Relaxed structures from a DFT study of F on O's site next to N on O's site in In2O3 (Ia-3)

They can include metastable forms and reference structures, such as a clean host or a free molecule. Learned potentials proposed many of the starting structures, and made any amorphous part.

A periodic cell (FIn64NO94, charge +2), relaxed in HSE06:
160
Lattice="-10.1395 0 10.1395 -10.1395 0 -10.1395 0 -10.1395 -10.1395" pbc="T T T"
O -8.883 -9.038 -16.774
O -11.562 -8.97 -16.3
In -10.099 -7.587 -15.539
In -7.564 -9.803 -15.199
O -13.629 -8.928 -14.115
O -9.012 -8.582 -14.017
O -11.247 -6.625 -14.019
O -6.249 -9.016 -13.628
In -14.855 -10.133 -12.7
In -9.791 -10.138 -12.672
In -12.671 -7.593 -12.67
In -7.625 -7.602 -12.691
In -10.487 -5.066 -12.675
O -11.334 -9.023 -11.712
O -8.955 -6.185 -11.708
O -6.217 -6.609 -11.373
O -8.577 -8.941 -11.253
O -14.093 -8.581 -11.344
O -11.706 -6.262 -11.254
O -11.244 -3.496 -11.34
O -3.962 -8.616 -11.196
In -10.149 -7.604 -10.481
In -12.673 -9.798 -10.151
In -7.642 -5.389 -10.156
In -12.669 -4.723 -10.153
In -2.575 -9.923 -10.104
In -5.15 -7.521 -9.856
In -15.197 -7.599 -9.804
In -10.081 -2.552 -9.822
O -6.622 -8.889 -9.082
O -16.752 -8.942 -9.029
O -3.513 -6.429 -8.992
O -13.647 -6.238 -9.017
O -8.565 -3.871 -9.013
O -11.539 -1.163 -9.026
O -11.256 -8.575 -8.942
F -0.967 -8.527 -8.856
O -9.042 -6.619 -8.942
O -14.084 -3.457 -8.941
O -14 -9.006 -8.577
O -16.404 -6.173 -8.577
O -6.286 -6.156 -8.588
O -11.324 -3.95 -8.594
O -8.866 -1.125 -8.568
N -3.595 -9.525 -8.161
In -12.617 -2.517 -7.669
In -15.526 -10.136 -7.604
In -10.498 -10.137 -7.604
In -5.601 -10.096 -7.644
In -17.716 -7.611 -7.612
In -12.673 -7.584 -7.605
In -7.645 -7.562 -7.598
In -9.803 -5.053 -7.587
In -4.735 -5.082 -7.592
In -14.868 -5.042 -7.622
In -7.556 -2.545 -7.607
In -10.364 -0.115 -7.494
In -2.621 -7.681 -7.437
O -13.64 -0.543 -7.132
O -8.949 -9.029 -6.634
O -11.349 -6.158 -6.615
O -1.231 -6.227 -6.647
O -16.426 -3.972 -6.626
O -6.257 -3.965 -6.625
O -16.284 -8.566 -6.26
O -6.239 -8.548 -6.27
O -9.014 -3.487 -6.266
O -11.723 -8.927 -6.175
O -14.094 -6.563 -6.248
O -4.002 -6.619 -6.224
O -18.726 -6.269 -6.215
O -8.598 -6.255 -6.166
O -3.501 -3.883 -6.19
O -13.66 -3.732 -6.206
O -11.275 -1.611 -6.233
O -6.608 -1.195 -6.185
In -10.16 -7.601 -5.394
In -15.277 -2.622 -5.353
In -5.059 -2.537 -5.407
In -7.62 -9.789 -5.06
In -12.687 -5.395 -5.061
In -2.535 -5.402 -5.054
In -17.785 -4.75 -5.064
In -7.604 -4.72 -5.065
In -12.589 -0.292 -5.042
In -15.198 -7.594 -4.715
In -5.094 -7.597 -4.706
In -10.121 -2.554 -4.706
O -16.786 -6.268 -3.971
O -6.641 -6.26 -3.953
O -11.72 -3.88 -3.962
O -1.564 -3.863 -3.961
O -14.069 -1.526 -4.039
O -8.567 -1.192 -3.954
O -13.631 -8.945 -3.885
O -9.043 -8.576 -3.857
O -6.184 -3.503 -3.869
O -3.95 -1.561 -3.875
O -11.273 -6.646 -3.84
O -16.35 -3.529 -3.844
O -6.261 -9.027 -3.519
O -14.016 -6.196 -3.475
O -3.874 -6.183 -3.495
O -8.951 -3.957 -3.501
O -19.092 -3.949 -3.505
O -11.323 -1.129 -3.491
In -12.681 -7.619 -2.48
In -7.591 -7.601 -2.545
In -15.563 -5.071 -2.536
In -10.491 -5.068 -2.539
In -5.411 -5.067 -2.532
In -17.753 -2.532 -2.528
In -12.668 -2.547 -2.547
In -7.607 -2.539 -2.536
In -2.535 -2.548 -2.547
In -4.736 -0.016 -2.526
O -8.928 -6.164 -1.593
O -14.01 -3.965 -1.578
O -3.875 -3.961 -1.559
O -16.381 -1.119 -1.592
O -6.271 -1.117 -1.558
O -11.339 -9.043 -1.419
O -6.183 -6.636 -1.196
O -11.266 -3.531 -1.195
O -9.037 -1.576 -1.196
O -19.137 -1.549 -1.197
O -13.636 -1.201 -1.177
O -8.553 -8.945 -1.126
O -11.701 -6.291 -1.079
O -16.779 -3.868 -1.111
O -6.639 -3.873 -1.11
O -3.515 -1.236 -1.127
In -10.072 -7.572 -0.416
In -15.194 -2.549 -0.356
In -5.09 -2.545 -0.347
In -7.597 -5.412 0
In -12.679 -4.769 0.018
In -7.634 -0.351 -0.023
In -17.696 -0.341 -0.007
In -10.155 -2.546 0.338
O -8.596 -3.895 1.113
O -11.72 -1.208 1.104
O -9.035 -6.667 1.175
O -14.09 -3.578 1.181
O -16.271 -1.569 1.185
O -6.231 -1.568 1.195
O -11.35 -3.976 1.565
O -8.946 -1.115 1.576
In -9.823 -5.097 2.52
In -7.629 -2.565 2.526
In -12.675 -2.544 2.538
O -13.998 -1.12 3.504
O -9.035 -3.514 3.87
O -11.255 -1.557 3.877
O -6.518 -1.202 3.966
In -12.673 -0.335 5.078
In -10.141 -2.524 5.409
O -8.561 -1.198 6.166
O -11.33 -1.095 6.652
In -9.8 -0.001 7.622

A periodic cell (FIn64NO94, charge +1, net moment 1 μB), relaxed in HSE06:
160
Lattice="-10.1395 0 10.1395 -10.1395 0 -10.1395 0 -10.1395 -10.1395" pbc="T T T"
O -8.943 -9.035 -16.775
O -11.708 -8.947 -16.326
In -10.143 -7.608 -15.557
In -7.601 -9.794 -15.21
O -13.646 -8.951 -14.098
O -9.032 -8.564 -14.002
O -11.252 -6.643 -14.01
O -6.264 -9.023 -13.647
In -12.701 -7.608 -12.69
In -7.592 -7.607 -12.675
In -10.491 -5.066 -12.673
O -11.385 -9.078 -11.693
O -8.951 -6.183 -11.6
O -8.572 -8.942 -11.274
O -14.116 -8.587 -11.349
O -3.96 -8.57 -11.334
O -6.181 -6.62 -11.334
O -11.726 -6.266 -11.293
O -11.261 -3.514 -11.327
In -10.18 -7.642 -10.594
In -12.745 -9.852 -10.178
In -7.539 -5.358 -10.167
In -2.536 -9.796 -10.14
In -12.688 -4.73 -10.147
In -15.213 -7.602 -9.803
In -5.074 -7.613 -9.8
In -10.147 -2.539 -9.8
O -16.762 -8.953 -9.023
O -6.66 -8.924 -9.004
O -13.654 -6.262 -9.035
O -3.534 -6.259 -9.022
O -8.591 -3.954 -8.992
O -11.704 -1.195 -9.025
O -1.123 -8.575 -8.941
N -11.074 -8.464 -8.866
F -9.044 -6.664 -8.883
O -14.095 -3.502 -8.948
O -13.984 -9.041 -8.603
O -3.886 -9.025 -8.577
O -16.407 -6.191 -8.576
O -6.317 -6.18 -8.575
O -11.338 -3.951 -8.571
O -8.944 -1.147 -8.575
In -15.545 -10.137 -7.606
In -10.443 -10.134 -7.584
In -17.746 -7.607 -7.607
In -12.664 -7.599 -7.606
In -2.544 -7.607 -7.604
In -14.867 -5.075 -7.61
In -4.723 -5.059 -7.605
In -12.684 -2.53 -7.609
In -7.585 -2.528 -7.604
In -10.483 -0.007 -7.605
In -7.503 -7.615 -7.498
In -9.833 -4.959 -7.494
O -8.895 -8.998 -6.61
O -11.312 -6.165 -6.619
O -1.202 -6.184 -6.64
O -16.405 -3.965 -6.639
O -6.26 -3.954 -6.639
O -14.012 -1.122 -6.638
O -16.318 -8.572 -6.27
O -14.079 -6.647 -6.275
O -3.965 -6.625 -6.268
O -11.253 -1.574 -6.264
O -6.125 -8.606 -6.235
O -18.718 -6.272 -6.185
O -8.564 -6.233 -6.23
O -13.644 -3.884 -6.189
O -3.499 -3.864 -6.189
O -8.998 -3.457 -6.232
O -6.625 -1.191 -6.185
O -11.686 -8.93 -6.144
In -10.132 -7.603 -5.395
In -15.21 -2.546 -5.421
In -5.059 -2.526 -5.411
In -12.676 -5.414 -5.065
In -2.533 -5.407 -5.077
In -17.749 -4.735 -5.073
In -7.588 -4.711 -5.054
In -12.675 -0.347 -5.077
In -7.592 -9.814 -5.046
In -15.202 -7.612 -4.732
In -5.058 -7.596 -4.709
In -10.141 -2.517 -4.704
O -6.643 -6.266 -3.962
O -11.7 -3.875 -3.959
O -1.566 -3.876 -3.955
O -13.645 -8.943 -3.947
O -9.02 -8.576 -3.865
O -11.249 -6.628 -3.867
O -16.779 -6.267 -3.948
O -16.33 -3.507 -3.883
O -6.178 -3.497 -3.873
O -14.095 -1.573 -3.887
O -3.95 -1.561 -3.876
O -8.567 -1.188 -3.949
O -6.27 -9.019 -3.499
O -14.014 -6.188 -3.515
O -3.879 -6.177 -3.508
O -19.083 -3.976 -3.489
O -8.942 -3.95 -3.498
O -11.339 -1.112 -3.501
In -15.539 -5.064 -2.56
In -12.679 -2.552 -2.55
In -14.884 -0.014 -2.56
In -12.672 -7.604 -2.533
In -7.61 -7.604 -2.526
In -10.48 -5.068 -2.526
In -5.418 -5.065 -2.531
In -17.749 -2.528 -2.548
In -7.599 -2.53 -2.526
In -2.538 -2.533 -2.535
In -9.792 -0.015 -2.541
In -4.726 0 -2.534
O -11.337 -9.024 -1.564
O -8.947 -6.186 -1.56
O -14.015 -3.965 -1.57
O -3.878 -3.952 -1.57
O -16.414 -1.114 -1.573
O -6.268 -1.104 -1.558
O -6.186 -6.632 -1.2
O -11.258 -3.498 -1.195
O -19.165 -1.578 -1.191
O -9.024 -1.559 -1.188
O -8.578 -8.951 -1.107
O -11.71 -6.263 -1.107
O -6.637 -3.872 -1.112
O -16.763 -3.85 -1.133
O -13.67 -1.222 -1.145
O -3.504 -1.193 -1.115
In -15.209 -2.535 -0.351
In -10.144 -7.605 -0.338
In -5.071 -2.53 -0.344
In -7.608 -5.413 0.003
In -12.677 -4.725 0.002
In -17.744 -0.346 -0.002
In -7.612 -0.34 0.012
In -10.14 -2.531 0.343
O -8.579 -3.88 1.117
O -11.711 -1.153 1.095
O -9.028 -6.639 1.198
O -14.095 -3.495 1.191
O -16.324 -1.571 1.189
O -6.186 -1.56 1.194
O -11.338 -3.934 1.567
O -8.939 -1.133 1.577
In -9.801 -5.071 2.533
In -12.673 -2.517 2.533
In -7.604 -2.547 2.537
In -5.404 -0.022 2.531
O -14.006 -1.101 3.502
O -9.027 -3.512 3.883
O -11.243 -1.555 3.865
O -6.635 -1.203 3.957
In -12.665 -0.334 5.076
In -10.145 -2.542 5.411
O -8.582 -1.202 6.186
O -11.331 -1.122 6.637
In -9.802 -0.002 7.612

A periodic cell (FIn64NO94), relaxed in HSE06:
160
Lattice="-10.1395 0 10.1395 -10.1395 0 -10.1395 0 -10.1395 -10.1395" pbc="T T T"
O -8.956 -9.034 -16.768
O -11.714 -8.974 -16.347
In -10.147 -7.606 -15.553
In -7.601 -9.794 -15.203
O -13.631 -8.942 -14.095
O -9.034 -8.57 -14.016
O -11.257 -6.638 -14.019
O -6.284 -9.024 -13.648
In -9.795 -10.136 -12.669
In -12.671 -7.602 -12.668
In -7.607 -7.6 -12.675
In -10.484 -5.066 -12.67
O -11.33 -9.019 -11.701
O -8.95 -6.184 -11.707
O -4.043 -8.6 -11.357
O -14.092 -8.572 -11.333
O -6.196 -6.623 -11.336
O -11.703 -6.259 -11.251
O -11.26 -3.493 -11.329
O -8.567 -8.94 -11.248
In -10.136 -7.602 -10.48
In -2.553 -9.846 -10.227
In -12.672 -9.792 -10.135
In -7.606 -5.409 -10.144
In -12.676 -4.724 -10.139
In -15.209 -7.604 -9.794
In -5.063 -7.603 -9.813
In -10.139 -2.52 -9.797
O -16.765 -8.95 -9.009
O -6.601 -8.95 -9.023
O -13.646 -6.26 -9.02
O -3.49 -6.283 -9.004
O -8.577 -3.875 -9.023
O -11.691 -1.122 -8.971
O -11.252 -8.569 -8.944
O -9.016 -6.635 -8.945
O -14.098 -3.504 -8.942
F -0.987 -8.477 -8.77
O -14.011 -9.02 -8.57
O -3.789 -9.041 -8.596
O -16.416 -6.186 -8.575
O -6.254 -6.187 -8.58
O -11.335 -3.925 -8.575
O -8.936 -1.119 -8.561
In -15.55 -10.135 -7.598
In -10.479 -10.134 -7.603
In -17.753 -7.613 -7.618
In -12.67 -7.602 -7.6
In -7.592 -7.604 -7.605
In -14.87 -5.077 -7.599
In -9.796 -5.063 -7.606
In -4.732 -5.057 -7.613
In -12.693 -2.538 -7.604
In -7.595 -2.541 -7.608
In -2.622 -7.603 -7.518
In -10.448 -0.102 -7.498
O -8.935 -9.02 -6.646
O -11.333 -6.176 -6.644
O -1.219 -6.209 -6.641
O -16.411 -3.961 -6.638
O -6.264 -3.954 -6.637
O -14.019 -1.115 -6.633
O -16.335 -8.567 -6.263
O -6.165 -8.582 -6.277
O -14.095 -6.636 -6.261
O -9.024 -3.496 -6.262
O -11.697 -8.941 -6.184
O -3.993 -6.613 -6.238
O -18.729 -6.271 -6.209
O -8.565 -6.259 -6.192
O -13.651 -3.879 -6.178
O -3.503 -3.876 -6.187
O -11.277 -1.61 -6.227
O -6.637 -1.193 -6.185
In -10.131 -7.598 -5.411
In -15.22 -2.54 -5.409
In -5.073 -2.535 -5.416
In -7.612 -9.803 -5.069
In -12.678 -5.422 -5.056
In -2.542 -5.405 -5.056
In -17.753 -4.732 -5.074
In -7.607 -4.725 -5.07
In -12.688 -0.357 -5.051
In -15.204 -7.609 -4.719
In -5.077 -7.614 -4.713
In -10.139 -2.55 -4.702
O -13.662 -8.962 -3.971
O -16.779 -6.265 -3.964
O -6.627 -6.263 -3.963
O -1.565 -3.886 -3.952
O -8.579 -1.191 -3.956
O -9.008 -8.566 -3.888
O -11.247 -6.62 -3.887
O -11.719 -3.868 -3.948
O -16.33 -3.509 -3.877
O -6.191 -3.507 -3.878
O -14.1 -1.568 -3.872
O -3.97 -1.577 -3.879
O -6.246 -9.036 -3.522
O -14.005 -6.212 -3.484
O -3.872 -6.19 -3.499
O -19.087 -3.957 -3.506
O -8.948 -3.951 -3.503
O -11.335 -1.108 -3.498
In -7.577 -7.609 -2.554
In -4.752 -0.012 -2.554
In -9.837 -10.121 -2.499
In -12.635 -7.655 -2.516
In -15.547 -5.075 -2.539
In -10.498 -5.054 -2.535
In -5.413 -5.071 -2.537
In -17.749 -2.532 -2.536
In -12.676 -2.528 -2.525
In -7.61 -2.534 -2.535
In -2.546 -2.547 -2.547
In -14.861 -0.001 -2.529
O -8.912 -6.153 -1.606
O -3.876 -3.974 -1.565
O -14.02 -3.948 -1.566
O -16.389 -1.127 -1.574
O -6.279 -1.121 -1.57
N -11.312 -9.003 -1.454
O -6.168 -6.628 -1.196
O -11.254 -3.468 -1.191
O -19.148 -1.57 -1.178
O -9.023 -1.559 -1.193
O -8.454 -8.939 -1.135
O -11.705 -6.196 -1.118
O -16.778 -3.875 -1.118
O -6.641 -3.875 -1.118
O -13.64 -1.188 -1.109
O -3.539 -1.246 -1.123
In -10.087 -7.584 -0.457
In -15.21 -2.538 -0.35
In -5.087 -2.553 -0.345
In -7.603 -5.416 -0.009
In -12.673 -4.716 0.004
In -17.722 -0.346 -0.008
In -7.598 -0.342 0
In -10.137 -2.528 0.346
O -8.578 -3.888 1.116
O -11.703 -1.189 1.118
O -9.051 -6.666 1.154
O -14.092 -3.507 1.193
O -16.318 -1.568 1.194
O -6.184 -1.57 1.197
O -11.335 -3.951 1.572
O -8.94 -1.115 1.566
In -9.809 -5.084 2.52
In -12.671 -2.53 2.537
In -7.611 -2.54 2.537
In -5.399 -0.005 2.526
O -14.014 -1.117 3.502
O -9.034 -3.515 3.874
O -11.249 -1.565 3.867
O -6.64 -1.199 3.954
In -12.673 -0.345 5.069
In -10.139 -2.529 5.415
O -8.59 -1.184 6.204
O -11.351 -1.142 6.618

A periodic cell (FIn64NO94, charge +2), relaxed in DD-r2SCAN (23.2% exact exchange):
160
Lattice="-10.079 0 10.079 -10.079 0 -10.079 0 -10.079 -10.079" pbc="T T T"
O -8.83 -8.986 -16.675
O -11.496 -8.915 -16.205
In -10.037 -7.543 -15.446
In -7.519 -9.747 -15.108
O -13.548 -8.874 -14.036
O -8.96 -8.533 -13.932
O -11.178 -6.589 -13.934
O -6.213 -8.967 -13.546
In -14.767 -10.075 -12.625
In -7.577 -7.559 -12.614
In -12.596 -7.55 -12.595
In -10.423 -5.038 -12.599
O -11.269 -8.974 -11.643
O -8.899 -6.148 -11.639
O -14.013 -8.532 -11.28
O -6.174 -6.576 -11.303
O -11.174 -3.476 -11.274
O -8.526 -8.887 -11.183
O -11.637 -6.229 -11.184
O -3.938 -8.567 -11.134
In -10.088 -7.56 -10.418
In -12.599 -9.742 -10.09
In -7.593 -5.361 -10.094
In -12.593 -4.696 -10.092
In -2.554 -9.864 -10.049
In -5.115 -7.486 -9.792
In -10.02 -2.539 -9.763
In -15.107 -7.555 -9.747
O -16.653 -8.888 -8.978
O -6.584 -8.84 -9.026
O -13.565 -6.204 -8.967
O -8.512 -3.849 -8.961
O -11.473 -1.159 -8.974
O -11.187 -8.525 -8.887
O -8.99 -6.582 -8.886
O -3.486 -6.393 -8.942
O -14.003 -3.438 -8.885
F -0.966 -8.481 -8.804
O -13.915 -8.957 -8.527
O -16.309 -6.134 -8.526
O -6.247 -6.123 -8.535
O -11.258 -3.93 -8.542
O -8.813 -1.116 -8.518
N -3.576 -9.46 -8.122
In -15.434 -10.077 -7.559
In -5.57 -10.042 -7.595
In -17.609 -7.566 -7.566
In -12.598 -7.54 -7.56
In -7.599 -7.52 -7.552
In -14.78 -5.014 -7.577
In -12.544 -2.502 -7.622
In -7.511 -2.532 -7.562
In -4.706 -5.053 -7.546
In -9.745 -5.024 -7.542
In -10.305 -0.112 -7.453
In -2.599 -7.632 -7.396
O -13.57 -0.545 -7.084
O -8.893 -8.98 -6.595
O -1.222 -6.187 -6.607
O -11.284 -6.12 -6.577
O -16.329 -3.953 -6.585
O -6.222 -3.947 -6.585
O -16.185 -8.517 -6.224
O -6.198 -8.499 -6.233
O -3.978 -6.581 -6.189
O -14.014 -6.527 -6.213
O -18.61 -6.234 -6.174
O -3.48 -3.859 -6.15
O -13.576 -3.712 -6.166
O -8.964 -3.466 -6.231
O -11.209 -1.603 -6.199
O -11.654 -8.873 -6.136
O -8.547 -6.221 -6.127
O -6.57 -1.192 -6.146
In -10.1 -7.557 -5.362
In -5.03 -2.524 -5.374
In -15.184 -2.607 -5.321
In -7.576 -9.733 -5.029
In -12.612 -5.363 -5.033
In -2.52 -5.371 -5.024
In -17.677 -4.724 -5.032
In -7.56 -4.694 -5.034
In -12.518 -0.291 -5.015
In -15.106 -7.552 -4.688
In -5.064 -7.553 -4.679
In -10.062 -2.54 -4.679
O -13.987 -1.518 -4.01
O -13.549 -8.892 -3.866
O -16.684 -6.235 -3.948
O -6.603 -6.226 -3.932
O -11.65 -3.856 -3.941
O -1.554 -3.841 -3.94
O -8.517 -1.189 -3.933
O -8.992 -8.526 -3.831
O -11.204 -6.608 -3.816
O -16.248 -3.51 -3.818
O -6.145 -3.483 -3.844
O -3.93 -1.554 -3.85
O -6.226 -8.978 -3.496
O -13.929 -6.157 -3.455
O -3.849 -6.145 -3.474
O -18.976 -3.93 -3.482
O -8.896 -3.938 -3.48
O -11.258 -1.12 -3.471
In -12.605 -7.575 -2.467
In -7.546 -7.558 -2.529
In -15.469 -5.045 -2.519
In -10.428 -5.04 -2.523
In -5.379 -5.039 -2.517
In -17.647 -2.521 -2.511
In -12.593 -2.533 -2.533
In -7.562 -2.525 -2.521
In -2.521 -2.536 -2.532
In -9.734 0 -2.517
In -4.708 -0.017 -2.51
O -8.873 -6.127 -1.582
O -13.924 -3.946 -1.568
O -16.285 -1.113 -1.583
O -3.851 -3.942 -1.549
O -6.237 -1.109 -1.548
O -11.27 -8.994 -1.414
O -6.144 -6.598 -1.191
O -11.197 -3.512 -1.19
O -8.987 -1.568 -1.191
O -19.025 -1.542 -1.192
O -13.554 -1.197 -1.166
O -8.502 -8.892 -1.115
O -11.63 -6.258 -1.07
O -16.678 -3.846 -1.1
O -6.602 -3.85 -1.101
O -3.493 -1.233 -1.117
In -10.013 -7.53 -0.41
In -15.102 -2.535 -0.353
In -5.061 -2.532 -0.344
In -7.553 -5.381 0
In -12.604 -4.743 0.018
In -7.59 -0.351 -0.021
In -17.59 -0.34 -0.008
In -10.096 -2.533 0.336
O -8.544 -3.872 1.104
O -11.651 -1.204 1.095
O -8.987 -6.632 1.173
O -14.009 -3.558 1.176
O -16.172 -1.561 1.18
O -6.191 -1.564 1.191
O -11.284 -3.956 1.557
O -8.891 -1.108 1.568
In -9.764 -5.067 2.507
In -7.584 -2.552 2.514
In -12.6 -2.53 2.522
In -10.436 0.001 2.52
O -13.913 -1.111 3.482
O -8.984 -3.494 3.847
O -11.185 -1.55 3.852
O -6.486 -1.2 3.949
In -12.598 -0.335 5.047
In -10.082 -2.512 5.377
O -8.511 -1.195 6.128
O -11.266 -1.088 6.613
In -9.742 -0.004 7.577

A periodic cell (FIn64NO94, charge +1, net moment 1 μB), relaxed in DD-r2SCAN (23.2% exact exchange):
160
Lattice="-10.079 0 10.079 -10.079 0 -10.079 0 -10.079 -10.079" pbc="T T T"
O -8.888 -8.984 -16.674
O -11.638 -8.891 -16.226
In -10.082 -7.562 -15.463
In -7.556 -9.735 -15.119
O -13.563 -8.895 -14.016
O -8.981 -8.511 -13.916
O -11.182 -6.603 -13.924
O -6.229 -8.971 -13.564
In -12.623 -7.562 -12.613
In -7.546 -7.559 -12.6
In -10.427 -5.035 -12.598
O -11.316 -9.023 -11.62
O -8.894 -6.139 -11.533
O -14.033 -8.535 -11.282
O -3.939 -8.519 -11.268
O -6.14 -6.579 -11.268
O -11.19 -3.491 -11.261
O -8.518 -8.884 -11.203
O -11.655 -6.229 -11.221
In -10.114 -7.591 -10.53
In -12.666 -9.792 -10.116
In -2.521 -9.738 -10.079
In -7.494 -5.325 -10.104
In -12.612 -4.702 -10.086
In -15.122 -7.556 -9.744
In -5.043 -7.566 -9.742
In -10.085 -2.524 -9.742
O -16.662 -8.896 -8.971
O -6.621 -8.867 -8.953
O -13.572 -6.227 -8.981
O -3.512 -6.223 -8.971
O -11.634 -1.19 -8.974
O -1.113 -8.524 -8.885
O -8.54 -3.926 -8.94
O -14.015 -3.481 -8.892
N -10.999 -8.407 -8.808
F -8.986 -6.617 -8.832
O -13.896 -8.989 -8.549
O -3.861 -8.973 -8.525
O -16.311 -6.151 -8.524
O -6.28 -6.14 -8.523
O -11.273 -3.931 -8.521
O -8.889 -1.136 -8.523
In -15.451 -10.075 -7.56
In -17.64 -7.561 -7.561
In -12.591 -7.554 -7.556
In -2.528 -7.561 -7.558
In -14.779 -5.044 -7.564
In -4.696 -5.028 -7.559
In -12.608 -2.515 -7.563
In -7.541 -2.513 -7.558
In -10.42 -0.007 -7.56
In -10.38 -10.076 -7.533
In -7.461 -7.568 -7.456
In -9.775 -4.932 -7.452
O -8.841 -8.946 -6.571
O -11.248 -6.127 -6.58
O -1.197 -6.144 -6.6
O -16.309 -3.943 -6.599
O -6.225 -3.933 -6.599
O -13.926 -1.112 -6.599
O -6.087 -8.554 -6.2
O -16.218 -8.52 -6.234
O -13.999 -6.606 -6.237
O -3.944 -6.587 -6.232
O -8.514 -6.198 -6.192
O -8.947 -3.435 -6.197
O -11.183 -1.565 -6.229
O -11.617 -8.876 -6.102
O -18.606 -6.236 -6.145
O -13.561 -3.858 -6.149
O -3.478 -3.839 -6.148
O -6.586 -1.185 -6.145
In -10.071 -7.557 -5.361
In -15.118 -2.53 -5.388
In -5.029 -2.511 -5.378
In -7.546 -9.756 -5.015
In -12.6 -5.38 -5.033
In -2.518 -5.374 -5.045
In -17.643 -4.706 -5.043
In -7.544 -4.682 -5.025
In -12.599 -0.344 -5.046
In -15.112 -7.565 -4.703
In -5.027 -7.551 -4.681
In -10.08 -2.501 -4.676
O -13.564 -8.888 -3.925
O -16.679 -6.231 -3.927
O -6.605 -6.231 -3.942
O -1.557 -3.851 -3.933
O -11.63 -3.849 -3.938
O -16.229 -3.484 -3.857
O -14.013 -1.564 -3.861
O -8.516 -1.182 -3.927
O -8.968 -8.524 -3.84
O -11.179 -6.588 -3.841
O -6.139 -3.475 -3.847
O -3.93 -1.552 -3.849
O -6.233 -8.967 -3.477
O -13.928 -6.148 -3.492
O -3.854 -6.137 -3.486
O -18.966 -3.954 -3.468
O -8.886 -3.929 -3.476
O -11.274 -1.101 -3.479
In -12.597 -7.558 -2.517
In -7.563 -7.558 -2.51
In -15.446 -5.032 -2.544
In -10.417 -5.037 -2.51
In -5.385 -5.034 -2.516
In -17.641 -2.512 -2.533
In -12.603 -2.536 -2.534
In -7.554 -2.514 -2.51
In -2.523 -2.518 -2.518
In -14.794 -0.013 -2.544
In -9.735 -0.013 -2.525
In -4.699 0 -2.518
O -11.271 -8.972 -1.555
O -8.891 -6.146 -1.551
O -13.928 -3.943 -1.56
O -3.853 -3.931 -1.56
O -16.317 -1.103 -1.563
O -6.234 -1.094 -1.548
O -6.145 -6.592 -1.194
O -11.188 -3.476 -1.189
O -19.052 -1.568 -1.186
O -8.974 -1.548 -1.183
O -8.526 -8.894 -1.097
O -11.64 -6.227 -1.097
O -16.663 -3.823 -1.123
O -6.598 -3.846 -1.102
O -13.586 -1.216 -1.135
O -3.483 -1.188 -1.104
In -10.083 -7.56 -0.335
In -15.118 -2.519 -0.347
In -5.041 -2.515 -0.341
In -7.562 -5.379 0.003
In -12.601 -4.697 0.003
In -17.638 -0.343 -0.001
In -7.568 -0.336 0.013
In -10.079 -2.515 0.342
O -8.528 -3.854 1.107
O -11.641 -1.146 1.089
O -8.977 -6.6 1.194
O -14.013 -3.474 1.187
O -16.223 -1.561 1.185
O -6.147 -1.55 1.19
O -11.273 -3.913 1.559
O -8.883 -1.123 1.569
In -9.743 -5.04 2.519
In -12.597 -2.502 2.518
In -7.558 -2.531 2.522
In -5.372 -0.021 2.516
O -13.92 -1.092 3.482
O -11.174 -1.548 3.843
O -8.975 -3.49 3.858
O -6.596 -1.197 3.936
In -12.59 -0.332 5.049
In -10.084 -2.527 5.38
O -8.531 -1.196 6.146
O -11.265 -1.113 6.6
In -9.744 -0.001 7.567
